Relaxed structures: R3m GeTe(11-20) on R-3m Al4C3(0001)

3 cells of GeTe(11-20) on 8 of Al4C3(0001), with [2-201] along [10-10]; the film is strained by +3.6% and −4.6% in the plane and −0.7% along its normal. The learned potential PET-MAD placed the film on the substrate, for up to three pairs of terminations. DFT then relaxed up to 6 Å on each side of the interface, with the rest of the substrate held and the rest of the film rigid, and the same atoms of each slab alone.

The interface (96 Al, 72 C, 33 Ge and 33 Te atoms), relaxed in r2SCAN+rVV10:
234
Lattice="0 5.7685 0 -13.3217 0 0 0 0 60.48" pbc="T T F"
Al -9.993 1.918 6.995
Al -6.662 1.918 6.995
Al -3.332 1.918 6.995
Al -0.002 1.918 6.995
Al -11.658 4.802 6.995
Al -8.328 4.802 6.995
Al -4.997 4.802 6.995
Al -1.667 4.802 6.995
C -11.658 2.879 7.231
C -8.328 2.879 7.231
C -4.997 2.879 7.231
C -1.667 2.879 7.231
C -9.993 5.763 7.231
C -6.663 5.763 7.231
C -3.332 5.763 7.231
C -0.002 5.763 7.231
Al -11.655 2.881 9.173
Al -8.324 2.881 9.173
Al -4.994 2.881 9.173
Al -1.663 2.881 9.173
Al -13.32 5.765 9.173
Al -9.989 5.765 9.173
Al -6.659 5.765 9.173
Al -3.329 5.765 9.173
C -9.991 1.919 10.18
C -6.661 1.919 10.18
C -3.33 1.919 10.18
C 0 1.919 10.18
C -11.656 4.804 10.18
C -8.326 4.804 10.18
C -4.996 4.804 10.18
C -1.665 4.804 10.18
Al -11.655 0.957 11.161
Al -8.325 0.957 11.161
Al -4.994 0.957 11.161
Al -1.664 0.957 11.161
Al -9.99 3.841 11.161
Al -6.66 3.841 11.161
Al -3.329 3.841 11.161
Al 0.001 3.841 11.161
C -11.656 0.961 13.071
C -8.326 0.961 13.071
C -4.996 0.961 13.071
C -1.665 0.961 13.071
C -9.991 3.846 13.071
C -6.661 3.846 13.071
C -3.33 3.846 13.071
C 0 3.846 13.071
Al -9.991 1.923 13.408
Al -6.661 1.923 13.408
Al -3.33 1.923 13.408
Al 0 1.923 13.408
Al -11.656 4.807 13.408
Al -8.326 4.807 13.408
Al -4.996 4.807 13.408
Al -1.665 4.807 13.408
Al -11.656 0.961 15.226
Al -8.326 0.961 15.226
Al -4.996 0.961 15.226
Al -1.665 0.961 15.226
Al -9.991 3.846 15.226
Al -6.661 3.846 15.226
Al -3.33 3.846 15.226
Al 0 3.846 15.226
C -9.991 1.923 15.564
C -6.661 1.923 15.564
C -3.33 1.923 15.564
C 0 1.923 15.564
C -11.656 4.807 15.564
C -8.326 4.807 15.564
C -4.996 4.807 15.564
C -1.665 4.807 15.564
Al -9.991 1.923 17.476
Al -6.661 1.923 17.476
Al -3.33 1.923 17.476
Al 0 1.923 17.476
Al -11.656 4.807 17.476
Al -8.326 4.807 17.476
Al -4.996 4.807 17.476
Al -1.665 4.807 17.476
C -11.656 0.961 18.467
C -8.326 0.961 18.467
C -4.996 0.961 18.467
C -1.665 0.961 18.467
C -9.991 3.846 18.467
C -6.661 3.846 18.467
C -3.33 3.846 18.467
C 0 3.846 18.467
Al -9.991 0 19.458
Al -6.661 0 19.458
Al -3.33 0 19.458
Al 0 0 19.458
Al -11.656 2.884 19.458
Al -8.326 2.884 19.458
Al -4.996 2.884 19.458
Al -1.665 2.884 19.458
C -9.991 0 21.37
C -6.661 0 21.37
C -3.33 0 21.37
C 0 0 21.37
C -11.656 2.884 21.37
C -8.326 2.884 21.37
C -4.996 2.884 21.37
C -1.665 2.884 21.37
Al -11.656 0.961 21.707
Al -8.326 0.961 21.707
Al -4.996 0.961 21.707
Al -1.665 0.961 21.707
Al -9.991 3.846 21.707
Al -6.661 3.846 21.707
Al -3.33 3.846 21.707
Al 0 3.846 21.707
Al -9.991 0 23.526
Al -6.661 0 23.526
Al -3.33 0 23.526
Al 0 0 23.526
Al -11.656 2.884 23.526
Al -8.326 2.884 23.526
Al -4.996 2.884 23.526
Al -1.665 2.884 23.526
C -11.656 0.961 23.863
C -8.326 0.961 23.863
C -4.996 0.961 23.863
C -1.665 0.961 23.863
C -9.991 3.846 23.863
C -6.661 3.846 23.863
C -3.33 3.846 23.863
C 0 3.846 23.863
Al -11.663 0.963 25.773
Al -8.327 0.989 25.773
Al -4.981 0.967 25.769
Al -1.663 0.959 25.769
Al -10.007 3.841 25.789
Al -6.653 3.843 25.782
Al -3.318 3.84 25.773
Al 0.001 3.838 25.777
C -3.326 0.003 26.744
C -1.662 2.872 26.746
C 0.001 5.767 26.745
C -9.998 0.021 26.769
C -6.654 0.019 26.755
C -11.648 2.877 26.783
C -8.325 2.88 26.812
C -4.997 2.876 26.769
Al -4.977 4.813 27.743
Al -8.326 4.87 27.731
Al -10.023 1.901 27.789
Al -6.623 1.901 27.773
Al -3.303 1.919 27.775
Al -0.018 1.905 27.782
Al -11.685 4.83 27.781
Al -1.653 4.796 27.752
C -8.317 4.848 29.64
C -6.637 1.915 29.743
C -3.313 1.906 29.711
C -0.009 1.913 29.706
C -11.686 4.825 29.699
C -4.973 4.806 29.653
C -1.671 4.791 29.655
C -9.999 1.923 29.772
Al -8.309 2.95 29.79
Al -3.315 5.753 29.948
Al -11.73 2.923 29.971
Al -4.923 2.914 29.965
Al -1.66 2.894 30.019
Al -6.631 5.711 30.037
Al -0.039 -0.001 30.078
Al -10.001 5.701 30.085
Ge -9.723 2.348 31.91
Ge -6.854 2.393 31.932
Te -1.348 0.084 32.822
Ge -1.568 2.773 32.943
Te -10.39 5.654 32.882
Te -6.25 5.658 32.888
Ge -4.097 0.113 34.691
Te -3.655 2.948 34.707
Ge -8.414 5.725 34.711
Te -12.71 3.028 34.788
Ge -12.945 0.058 34.897
Te -8.319 2.889 34.968
Ge -10.637 2.885 36.81
Ge -1.759 2.951 36.793
Te -5.941 0.1 36.904
Ge -6.399 2.92 36.905
Te -10.516 0.114 36.997
Te -1.575 0.103 36.959
Ge -12.99 0.061 38.988
Ge -8.55 0.061 38.988
Ge -4.109 0.061 38.988
Te -12.694 3.025 38.99
Te -8.253 3.025 38.99
Te -3.813 3.025 38.99
Te -10.473 0.141 41.063
Te -6.033 0.141 41.063
Te -1.592 0.141 41.063
Ge -10.77 2.945 41.062
Ge -6.329 2.945 41.062
Ge -1.889 2.945 41.062
Ge -12.99 0.061 43.136
Ge -8.55 0.061 43.136
Ge -4.109 0.061 43.136
Te -12.694 3.025 43.137
Te -8.253 3.025 43.137
Te -3.813 3.025 43.137
Te -10.473 0.141 45.211
Te -6.033 0.141 45.211
Te -1.592 0.141 45.211
Ge -10.77 2.945 45.209
Ge -6.329 2.945 45.209
Ge -1.889 2.945 45.209
Ge -12.99 0.061 47.283
Ge -8.55 0.061 47.283
Ge -4.109 0.061 47.283
Te -12.694 3.025 47.284
Te -8.253 3.025 47.284
Te -3.813 3.025 47.284
Ge -10.694 2.88 49.209
Ge -6.253 2.88 49.209
Ge -1.813 2.88 49.209
Te -10.411 0.14 49.352
Te -5.97 0.14 49.352
Te -1.53 0.14 49.352
Te -12.627 3.049 51.364
Te -8.186 3.049 51.364
Te -3.745 3.049 51.364
Ge -12.818 0.105 51.679
Ge -8.377 0.105 51.679
Ge -3.937 0.105 51.679
Ge -10.47 2.867 53.115
Ge -6.03 2.867 53.115
Ge -1.589 2.867 53.115
Te -10.437 0.201 53.546
Te -5.996 0.201 53.546
Te -1.556 0.201 53.546

The strained slab of R3m GeTe(11-20) alone (33 Ge and 33 Te atoms), relaxed in r2SCAN+rVV10:
66
Lattice="0 5.7685 0 -13.3217 0 0 0 0 34.56" pbc="T T F"
Te -10.418 0.205 6.87
Te -5.977 0.205 6.87
Te -1.537 0.205 6.87
Ge -10.404 2.837 7.273
Ge -5.963 2.837 7.273
Ge -1.523 2.837 7.273
Ge -12.816 0.093 8.752
Ge -8.375 0.093 8.752
Ge -3.935 0.093 8.752
Te -12.578 3.037 9.013
Te -8.137 3.037 9.013
Te -3.696 3.037 9.013
Te -10.377 0.127 11.043
Te -5.937 0.127 11.043
Te -1.496 0.127 11.043
Ge -10.677 2.858 11.198
Ge -6.236 2.858 11.198
Ge -1.796 2.858 11.198
Ge -12.963 0.044 13.131
Ge -8.522 0.044 13.131
Ge -4.081 0.044 13.131
Te -12.666 3.009 13.132
Te -8.226 3.009 13.132
Te -3.785 3.009 13.132
Te -10.446 0.124 15.206
Te -6.005 0.124 15.206
Te -1.565 0.124 15.206
Ge -10.742 2.928 15.204
Ge -6.302 2.928 15.204
Ge -1.861 2.928 15.204
Ge -12.963 0.044 17.278
Ge -8.522 0.044 17.278
Ge -4.081 0.044 17.278
Te -12.666 3.009 17.28
Te -8.226 3.009 17.28
Te -3.785 3.009 17.28
Te -10.446 0.124 19.353
Te -6.005 0.124 19.353
Te -1.565 0.124 19.353
Ge -10.742 2.928 19.352
Ge -6.302 2.928 19.352
Ge -1.861 2.928 19.352
Ge -12.963 0.044 21.425
Ge -8.522 0.044 21.425
Ge -4.081 0.044 21.425
Te -12.666 3.009 21.427
Te -8.226 3.009 21.427
Te -3.785 3.009 21.427
Ge -10.666 2.863 23.351
Ge -6.226 2.863 23.351
Ge -1.785 2.863 23.351
Te -10.383 0.123 23.495
Te -5.943 0.123 23.495
Te -1.502 0.123 23.495
Te -12.599 3.033 25.507
Te -8.159 3.033 25.507
Te -3.718 3.033 25.507
Ge -12.791 0.089 25.821
Ge -8.35 0.089 25.821
Ge -3.909 0.089 25.821
Ge -10.443 2.85 27.257
Ge -6.002 2.85 27.257
Ge -1.562 2.85 27.257
Te -10.409 0.184 27.689
Te -5.968 0.184 27.689
Te -1.528 0.184 27.689
